Relaxed structures from a DFT study of the gas-phase protolysis TiF4 + (CH3)3CNH2 → Ti((CH3)3CNH)F3 + HF

They can include metastable forms and fragments. Learned potentials proposed many of the starting structures.

A free molecule (4 C, 3 F, 10 H, 1 N and 1 Ti atoms, singlet), relaxed in ωB97X-D3(BJ):
19
pbc="F F F"
Ti 1.952 -1.267 0.852
C -1.732 0.309 0.662
H -2.285 1.224 0.397
H -2.402 -0.551 0.501
H -1.475 0.352 1.731
C -0.463 0.176 -0.189
C 0.474 1.362 0.072
H -0.018 2.305 -0.208
H 0.743 1.427 1.138
H 1.396 1.277 -0.525
C -0.816 0.1 -1.68
H -1.346 1.01 -2.003
H 0.097 -0.008 -2.286
H -1.47 -0.764 -1.882
N 0.242 -1.059 0.198
H -0.321 -1.894 0.062
F 2.14 -0.382 2.376
F 2.153 -2.998 1.082
F 3.132 -0.619 -0.299

The reactants' complex (4 C, 4 F, 11 H, 1 N and 1 Ti atoms, singlet), relaxed in ωB97X-D3(BJ):
21
pbc="F F F"
Ti 0.742 -0.388 -2.518
F 2.121 0.158 -1.554
F -0.005 -1.953 -2.149
F 1.638 -0.89 -3.953
F -0.276 0.84 -3.294
C 0.746 1.248 1.08
H 0.28 2.236 0.928
H 1.659 1.193 0.473
H 1.025 1.17 2.141
C -0.228 0.126 0.714
C -1.511 0.247 1.545
H -2.223 -0.556 1.292
H -1.286 0.169 2.62
H -2.005 1.217 1.372
C 0.413 -1.247 0.926
H -0.255 -2.054 0.587
H 0.622 -1.401 1.996
H 1.362 -1.331 0.378
N -0.572 0.269 -0.736
H -0.839 1.233 -0.922
H -1.407 -0.283 -0.925
